Relaxed structures: P63/mmc NiSb(10-11) on P4/mmm BaNb4O6(001)

3 cells of NiSb(10-11) on 4 of BaNb4O6(001), with [01-1-1] along [100]; the film is strained by +0.7% and −3.5% in the plane and +1.4% along its normal. The learned potential PET-MAD placed the film on the substrate, for up to three pairs of terminations. DFT then relaxed up to 6 Å on each side of the interface, with the rest of the substrate held and the rest of the film rigid, and the same atoms of each slab alone.

The interface (8 Ba, 32 Nb, 30 Ni, 48 O and 30 Sb atoms), relaxed in r2SCAN+rVV10:
148
Lattice="8.3617 0 0 0 8.3617 0 0 0 43.2" pbc="T T F"
O 2.086 2.09 7.017
O 6.266 2.09 7.017
O 2.086 6.27 7.017
O 6.266 6.27 7.017
Ba 0.002 0.001 7.125
Ba 4.183 0.001 7.125
Ba 0.002 4.182 7.125
Ba 4.183 4.182 7.125
O 2.088 -0.001 8.963
O 6.269 -0.001 8.963
O 0 2.092 8.963
O 4.18 2.092 8.963
O 2.088 4.18 8.963
O 6.269 4.18 8.963
O 0 6.273 8.963
O 4.18 6.273 8.963
Nb 2.091 2.091 9.057
Nb 6.272 2.091 9.057
Nb 2.091 6.272 9.057
Nb 6.272 6.272 9.057
Nb 2.092 0.003 11.096
Nb 6.273 0.003 11.096
Nb 4.179 2.088 11.095
Nb 8.36 2.088 11.095
O -0.001 4.178 11.071
Nb 2.092 4.183 11.096
O 4.18 4.178 11.071
Nb 6.273 4.183 11.096
Nb 4.179 6.269 11.095
Nb 8.36 6.269 11.095
O -0.001 8.359 11.071
O 4.18 8.359 11.071
Nb 2.09 2.09 13.111
Nb 6.271 2.09 13.111
Nb 2.09 6.271 13.111
Nb 6.271 6.271 13.111
O 2.09 0 13.202
O 6.271 0 13.202
O 0 2.09 13.202
O 4.181 2.09 13.202
O 2.09 4.181 13.202
O 6.271 4.181 13.202
O 0 6.271 13.202
O 4.181 6.271 13.202
Ba 0 0 15.189
Ba 4.181 0 15.189
O 2.09 2.09 15.189
O 6.271 2.09 15.189
Ba 0 4.181 15.189
Ba 4.181 4.181 15.189
O 2.09 6.271 15.189
O 6.271 6.271 15.189
O 2.093 0 17.169
O 0.002 2.086 17.197
O 4.185 2.083 17.162
O 2.093 4.18 17.163
O 6.272 4.177 17.161
O 4.183 6.269 17.199
O 8.36 6.271 17.158
O 6.27 8.359 17.198
Nb 2.093 2.093 17.27
Nb 6.275 2.088 17.269
Nb 2.095 6.267 17.269
Nb 6.267 6.27 17.269
O 0.001 0 19.285
Nb 4.21 2.089 19.283
Nb 8.357 2.092 19.322
O 0.001 4.178 19.264
Nb 2.096 4.182 19.301
O 4.188 4.178 19.267
Nb 6.273 4.17 19.283
Nb 4.182 6.265 19.333
Nb 8.345 6.27 19.273
Nb 2.095 8.357 19.291
O 4.186 8.357 19.29
Nb 6.274 8.357 19.321
O 4.194 2.093 21.347
O 2.096 4.163 21.317
O 6.29 4.194 21.346
O 0.009 6.256 21.332
O 2.083 8.342 21.339
O 6.266 0.013 21.38
O 0 2.119 21.394
Nb 2.157 2.06 21.359
Nb 6.249 2.141 21.444
O 4.191 6.204 21.412
Nb 6.302 6.236 21.398
Nb 2.035 6.292 21.379
Ni 0.438 2.649 23.217
Ni 3.58 5.546 23.229
Ni 6.192 8.281 23.263
Sb 2.226 1.113 24.245
Sb 5.026 3.849 24.298
Sb 7.752 6.616 24.291
Ni 1.931 6.892 24.512
Sb 1.738 4.351 24.589
Ni 4.748 1.368 24.661
Ni 7.538 4.123 24.704
Sb 7.247 1.588 24.793
Sb 4.487 7.227 24.769
Ni 0.516 0.015 25.911
Ni 3.265 2.807 25.975
Ni 6.046 5.578 26.007
Sb 4.832 1.248 27.218
Sb 7.628 4.018 27.227
Sb 2.052 6.81 27.16
Ni 1.794 4.278 27.31
Ni 7.392 1.456 27.392
Ni 4.607 7.066 27.38
Sb 1.578 1.712 27.585
Sb 4.348 4.5 27.594
Sb 7.171 7.282 27.58
Ni 3.148 0.138 28.821
Ni 5.935 2.925 28.821
Ni 0.36 5.712 28.821
Sb 7.517 1.342 30.019
Sb 1.943 4.129 30.019
Sb 4.73 6.917 30.019
Ni 1.698 1.587 30.252
Ni 4.485 4.374 30.252
Ni 7.272 7.162 30.252
Sb 4.24 1.832 30.484
Sb 7.027 4.619 30.484
Sb 1.452 7.407 30.484
Ni 5.831 0.243 31.661
Ni 0.256 3.031 31.661
Ni 3.044 5.818 31.661
Sb 1.831 1.454 32.907
Sb 4.619 4.241 32.907
Sb 7.406 7.029 32.907
Ni 4.391 1.684 33.104
Ni 7.178 4.471 33.104
Ni 1.604 7.258 33.104
Sb 6.924 1.939 33.292
Sb 1.349 4.726 33.292
Sb 4.136 7.513 33.292
Ni 0.16 0.339 34.525
Ni 2.947 3.126 34.525
Ni 5.734 5.913 34.525
Sb 4.534 1.54 35.769
Ni 7.013 1.847 35.754
Sb 7.321 4.327 35.769
Ni 1.438 4.635 35.754
Sb 1.746 7.115 35.769
Ni 4.225 7.422 35.754
Sb 1.181 2.105 36.228
Sb 3.968 4.892 36.228
Sb 6.755 7.68 36.228

The strained slab of P63/mmc NiSb(10-11) alone (30 Ni and 30 Sb atoms), relaxed in r2SCAN+rVV10:
60
Lattice="8.3617 0 0 0 8.3617 0 0 0 25.92" pbc="T T F"
Ni 0.661 2.641 6.546
Ni 3.447 5.427 6.546
Ni 6.235 8.215 6.546
Sb 2.277 1.026 7.333
Sb 5.064 3.813 7.333
Sb 7.851 6.6 7.333
Ni 4.752 1.337 7.839
Ni 7.539 4.124 7.839
Ni 1.965 6.911 7.839
Sb 7.281 1.594 7.853
Sb 1.706 4.382 7.854
Sb 4.494 7.169 7.854
Ni 0.502 0.015 9.107
Ni 3.289 2.802 9.107
Ni 6.077 5.589 9.107
Sb 4.862 1.23 10.352
Sb 7.649 4.017 10.352
Sb 2.075 6.805 10.352
Ni 7.416 1.463 10.51
Ni 1.842 4.25 10.51
Ni 4.629 7.037 10.51
Sb 1.612 1.692 10.707
Sb 4.399 4.479 10.707
Sb 7.187 7.267 10.707
Ni 3.183 0.123 11.955
Ni 5.97 2.91 11.955
Ni 0.395 5.698 11.955
Sb 7.552 1.328 13.153
Sb 1.977 4.115 13.153
Sb 4.765 6.902 13.153
Ni 1.732 1.573 13.386
Ni 4.52 4.36 13.386
Ni 7.307 7.147 13.386
Sb 4.274 1.818 13.618
Sb 7.062 4.605 13.618
Sb 1.487 7.392 13.618
Ni 5.866 0.229 14.795
Ni 0.291 3.016 14.795
Ni 3.078 5.803 14.795
Sb 1.866 1.44 16.041
Sb 4.653 4.227 16.041
Sb 7.441 7.014 16.041
Ni 4.426 1.67 16.238
Ni 7.213 4.457 16.238
Ni 1.638 7.244 16.238
Sb 6.958 1.925 16.425
Sb 1.384 4.712 16.425
Sb 4.171 7.499 16.425
Ni 0.195 0.324 17.659
Ni 2.982 3.111 17.659
Ni 5.769 5.899 17.659
Sb 4.568 1.526 18.902
Ni 7.047 1.833 18.888
Sb 7.356 4.313 18.902
Ni 1.473 4.62 18.888
Sb 1.781 7.101 18.902
Ni 4.26 7.407 18.888
Sb 1.216 2.091 19.362
Sb 4.003 4.878 19.362
Sb 6.79 7.665 19.362

The interface (8 Ba, 32 Nb, 30 Ni, 48 O and 30 Sb atoms), relaxed in r2SCAN+rVV10:
148
Lattice="8.3617 0 0 0 8.3617 0 0 0 43.2" pbc="T T F"
O 2.089 0.001 6.869
O 6.27 0.001 6.869
O 0 2.088 6.872
O 4.181 2.088 6.872
O 2.089 4.181 6.869
O 6.27 4.181 6.869
O 0 6.269 6.872
O 4.181 6.269 6.872
Nb 2.097 2.096 6.991
Nb 6.277 2.096 6.991
Nb 2.097 6.277 6.991
Nb 6.277 6.277 6.991
Nb 0.002 2.088 8.925
Nb 4.183 2.088 8.925
Nb 2.094 4.172 8.926
Nb 6.275 4.172 8.926
Nb 0.002 6.269 8.925
Nb 4.183 6.269 8.925
Nb 2.094 8.353 8.926
Nb 6.275 8.353 8.926
O 0.003 4.178 9.031
O 4.184 4.178 9.031
O 0.003 8.359 9.031
O 4.184 8.359 9.031
Nb 2.092 2.09 11.012
Nb 6.273 2.09 11.012
Nb 2.092 6.271 11.012
Nb 6.273 6.271 11.012
O 2.091 -0.001 11.084
O 6.272 -0.001 11.084
O 0 2.087 11.083
O 4.181 2.087 11.083
O 2.091 4.18 11.084
O 6.272 4.18 11.084
O 0 6.268 11.083
O 4.181 6.268 11.083
Ba 0 0 13.06
Ba 4.181 0 13.06
O 2.09 2.09 13.06
O 6.271 2.09 13.06
Ba 0 4.181 13.06
Ba 4.181 4.181 13.06
O 2.09 6.271 13.06
O 6.271 6.271 13.06
O 2.09 0 15.047
O 6.271 0 15.047
O 0 2.09 15.047
O 4.181 2.09 15.047
O 2.09 4.181 15.047
O 6.271 4.181 15.047
O 0 6.271 15.047
O 4.181 6.271 15.047
Nb 2.09 2.09 15.138
Nb 6.271 2.09 15.138
Nb 2.09 6.271 15.138
Nb 6.271 6.271 15.138
O 0.001 0 17.167
Nb 2.092 0.004 17.156
O 4.181 0 17.161
Nb 0.004 2.09 17.155
Nb 4.177 2.09 17.154
O 0.001 4.181 17.161
Nb 2.091 4.176 17.154
O 4.182 4.18 17.167
Nb 6.273 4.184 17.154
Nb 4.185 6.272 17.154
Nb 8.357 6.271 17.155
Nb 6.272 8.358 17.154
Nb 2.104 2.1 19.235
Nb 6.286 2.078 19.239
Nb 2.077 6.284 19.228
Nb 6.262 6.262 19.233
O 2.091 0.014 19.279
O 0.017 2.096 19.27
O 4.194 2.077 19.262
O 2.087 4.191 19.255
O 6.285 4.172 19.261
O 4.171 6.275 19.255
O 8.348 6.27 19.279
O 6.264 8.348 19.271
Ba 4.22 4.148 21.118
O 6.318 2.068 21.162
O 2.095 6.277 21.162
Ba 8.293 0.045 21.258
O 2.153 2.208 21.3
Ba 0.07 4.203 21.299
O 6.164 6.224 21.299
Ba 4.13 8.287 21.304
Ni 2.556 2.66 23.176
Ni 5.727 5.838 23.176
Ni 0.051 8.36 23.972
Sb 1.688 6.717 24.267
Sb 4.288 1.327 24.468
Sb 7.075 4.12 24.475
Sb 3.872 4.527 24.605
Ni 6.82 1.585 24.833
Ni 1.312 4.338 24.761
Ni 4.067 7.091 24.761
Sb 6.485 7.396 24.941
Sb 1.004 1.923 24.952
Ni 2.566 0.234 26.082
Ni 5.357 3.047 26.118
Ni 8.172 5.84 26.085
Sb 1.361 4.28 27.337
Sb 4.127 7.045 27.335
Sb 6.933 1.473 27.363
Ni 3.892 4.514 27.438
Ni 1.132 1.713 27.545
Ni 6.692 7.276 27.541
Sb 3.668 1.956 27.728
Sb 6.449 4.738 27.728
Sb 0.891 7.515 27.714
Ni 5.239 0.38 28.962
Ni 8.027 3.167 28.962
Ni 2.452 5.954 28.962
Sb 1.247 1.585 30.16
Sb 4.034 4.372 30.16
Sb 6.822 7.159 30.16
Ni 3.789 1.83 30.392
Ni 6.577 4.617 30.392
Ni 1.002 7.404 30.392
Sb 6.331 2.074 30.625
Sb 0.757 4.862 30.625
Sb 3.544 7.649 30.625
Ni 7.923 0.486 31.802
Ni 2.348 3.273 31.802
Ni 5.135 6.06 31.802
Sb 3.923 1.696 33.048
Sb 6.71 4.484 33.048
Sb 1.136 7.271 33.048
Ni 6.482 1.926 33.245
Ni 0.908 4.714 33.245
Ni 3.695 7.501 33.245
Sb 0.654 2.181 33.432
Sb 3.441 4.968 33.432
Sb 6.228 7.756 33.432
Ni 2.251 0.581 34.666
Ni 5.039 3.368 34.666
Ni 7.826 6.155 34.666
Sb 6.625 1.783 35.909
Ni 0.743 2.09 35.895
Sb 1.051 4.57 35.909
Ni 3.53 4.877 35.895
Sb 3.838 7.357 35.909
Ni 6.317 7.664 35.895
Sb 3.272 2.348 36.369
Sb 6.06 5.135 36.369
Sb 0.485 7.922 36.369

The interface (8 Ba, 32 Nb, 30 Ni, 48 O and 30 Sb atoms), relaxed in r2SCAN+rVV10:
148
Lattice="8.3617 0 0 0 8.3617 0 0 0 43.2" pbc="T T F"
O 2.086 2.09 6.709
O 6.266 2.09 6.709
O 2.086 6.27 6.709
O 6.266 6.27 6.709
Ba 0.002 0.001 6.817
Ba 4.183 0.001 6.817
Ba 0.002 4.182 6.817
Ba 4.183 4.182 6.817
O 2.088 -0.001 8.655
O 6.269 -0.001 8.655
O 0 2.092 8.655
Nb 2.091 2.091 8.749
O 4.18 2.092 8.655
Nb 6.272 2.091 8.749
O 2.088 4.18 8.655
O 6.269 4.18 8.655
O 0 6.273 8.655
Nb 2.091 6.272 8.749
O 4.18 6.273 8.655
Nb 6.272 6.272 8.749
Nb 2.092 0.003 10.788
Nb 6.273 0.003 10.788
Nb 4.179 2.088 10.788
Nb 8.36 2.088 10.788
O -0.001 4.178 10.763
Nb 2.092 4.183 10.788
O 4.18 4.178 10.763
Nb 6.273 4.183 10.788
Nb 4.179 6.269 10.788
Nb 8.36 6.269 10.788
O -0.001 8.359 10.763
O 4.18 8.359 10.763
Nb 2.09 2.09 12.803
Nb 6.271 2.09 12.803
Nb 2.09 6.271 12.803
Nb 6.271 6.271 12.803
O 2.09 0 12.894
O 6.271 0 12.894
O 0 2.09 12.894
O 4.181 2.09 12.894
O 2.09 4.181 12.894
O 6.271 4.181 12.894
O 0 6.271 12.894
O 4.181 6.271 12.894
Ba 0 0 14.881
Ba 4.181 0 14.881
O 2.09 2.09 14.881
O 6.271 2.09 14.881
Ba 0 4.181 14.881
Ba 4.181 4.181 14.881
O 2.09 6.271 14.881
O 6.271 6.271 14.881
O 2.088 -0.001 16.856
O 6.274 0.001 16.874
O 4.183 2.087 16.867
O 8.36 2.087 16.874
O 2.09 4.177 16.858
O 6.274 4.179 16.867
O 0 6.273 16.856
O 4.185 6.271 16.858
Nb 2.089 2.085 16.959
Nb 6.274 2.087 16.955
Nb 2.088 6.274 16.957
Nb 6.276 6.272 16.958
O 4.185 -0.001 18.948
O 0 4.176 18.948
O 4.185 4.177 18.941
O 0 -0.001 18.958
Nb 2.093 0 18.994
Nb 6.273 0.01 19.019
Nb 4.193 2.087 19.008
Nb 8.351 2.088 19.018
Nb 2.092 4.177 18.991
Nb 6.274 4.169 19.008
Nb 4.185 6.269 18.992
Nb 8.361 6.269 18.994
O 2.098 0.01 21.03
Nb 2.119 2.113 21.045
O 4.203 2.086 21.042
O 2.095 4.201 21.019
O 6.276 4.157 21.042
Nb 6.249 6.242 21.048
Nb 2.085 6.277 21.035
O 4.16 6.267 21.02
O 8.351 6.263 21.03
O 0.027 2.098 21.063
Nb 6.283 2.079 21.122
O 6.262 8.334 21.064
Sb 8.321 0.02 23.809
Sb 2.754 2.733 23.814
Sb 5.609 5.588 23.813
Sb 2.238 6.101 24.024
Sb 4.998 0.519 24.12
Ni 5.345 2.995 24.103
Sb 7.821 3.343 24.116
Ni 2.51 0.226 24.177
Ni 8.113 5.83 24.178
Ni 3.784 4.559 25.314
Ni 0.988 1.773 25.429
Ni 6.569 7.354 25.431
Sb 2.568 0.2 26.647
Sb 5.35 2.992 26.616
Sb 8.142 5.773 26.648
Ni 5.092 0.463 26.799
Ni 7.878 3.249 26.798
Ni 2.324 6.018 26.769
Sb 7.663 0.679 27.017
Sb 2.091 3.47 27.017
Sb 4.872 6.25 27.017
Ni 3.659 1.906 28.272
Ni 6.436 4.682 28.273
Ni 0.876 7.466 28.267
Sb 5.237 0.317 29.445
Sb 8.025 3.104 29.445
Sb 2.45 5.891 29.445
Ni 7.78 0.562 29.677
Ni 2.205 3.349 29.677
Ni 4.992 6.136 29.677
Sb 1.96 0.807 29.909
Sb 4.747 3.594 29.909
Sb 7.535 6.381 29.909
Ni 6.33 2.012 31.109
Ni 0.755 4.799 31.109
Ni 3.542 7.587 31.109
Sb 7.912 0.429 32.317
Sb 2.337 3.216 32.317
Sb 5.125 6.004 32.317
Ni 2.096 0.672 32.533
Ni 4.883 3.459 32.533
Ni 7.671 6.247 32.533
Sb 4.646 0.909 32.714
Sb 7.433 3.696 32.714
Sb 1.859 6.484 32.714
Ni 0.652 2.113 33.94
Ni 3.439 4.9 33.94
Ni 6.226 7.687 33.94
Sb 2.241 0.529 35.171
Ni 4.772 0.784 35.243
Sb 5.028 3.316 35.171
Ni 7.56 3.571 35.243
Sb 7.815 6.103 35.171
Ni 1.985 6.359 35.243
Sb 7.245 1.099 35.705
Sb 1.671 3.887 35.705
Sb 4.458 6.674 35.705
Ni 3.274 2.279 36.508
Ni 6.061 5.066 36.508
Ni 0.487 7.854 36.508

The strained slab of P63/mmc NiSb(10-11) alone (30 Ni and 30 Sb atoms), relaxed in r2SCAN+rVV10:
60
Lattice="8.3617 0 0 0 8.3617 0 0 0 25.92" pbc="T T F"
Sb 2.8 2.747 6.564
Sb 5.587 5.534 6.564
Sb 0.013 8.322 6.565
Ni 2.544 0.214 7.042
Sb 5.028 0.517 6.976
Ni 5.331 3.001 7.042
Sb 7.816 3.304 6.976
Ni 8.118 5.788 7.042
Sb 2.241 6.092 6.976
Ni 1.022 1.74 8.232
Ni 3.809 4.528 8.231
Ni 6.596 7.315 8.232
Sb 2.603 0.16 9.502
Sb 5.391 2.947 9.502
Sb 8.178 5.735 9.502
Ni 5.146 0.404 9.658
Ni 7.934 3.192 9.658
Ni 2.359 5.979 9.659
Sb 7.716 0.622 9.838
Sb 2.141 3.409 9.838
Sb 4.929 6.196 9.838
Ni 3.704 1.847 11.129
Ni 6.491 4.634 11.129
Ni 0.917 7.422 11.129
Sb 5.293 0.26 12.3
Sb 8.08 3.047 12.3
Sb 2.506 5.834 12.3
Ni 7.835 0.505 12.533
Ni 2.261 3.292 12.533
Ni 5.048 6.079 12.533
Sb 2.015 0.75 12.765
Sb 4.803 3.537 12.765
Sb 7.59 6.324 12.765
Ni 6.385 1.955 13.965
Ni 0.811 4.742 13.965
Ni 3.598 7.529 13.965
Sb 7.968 0.372 15.173
Sb 2.393 3.159 15.173
Sb 5.18 5.947 15.173
Ni 2.152 0.615 15.389
Ni 4.939 3.402 15.389
Ni 7.726 6.19 15.389
Sb 4.702 0.852 15.569
Sb 7.489 3.639 15.569
Sb 1.914 6.427 15.569
Ni 0.707 2.056 16.796
Ni 3.495 4.843 16.796
Ni 6.282 7.63 16.796
Sb 2.296 0.472 18.027
Sb 5.083 3.259 18.027
Sb 7.871 6.046 18.027
Ni 4.828 0.727 18.099
Ni 7.615 3.514 18.099
Ni 2.041 6.302 18.099
Sb 7.301 1.042 18.561
Sb 1.726 3.829 18.561
Sb 4.514 6.617 18.561
Ni 3.33 2.222 19.364
Ni 6.117 5.009 19.364
Ni 0.542 7.797 19.364
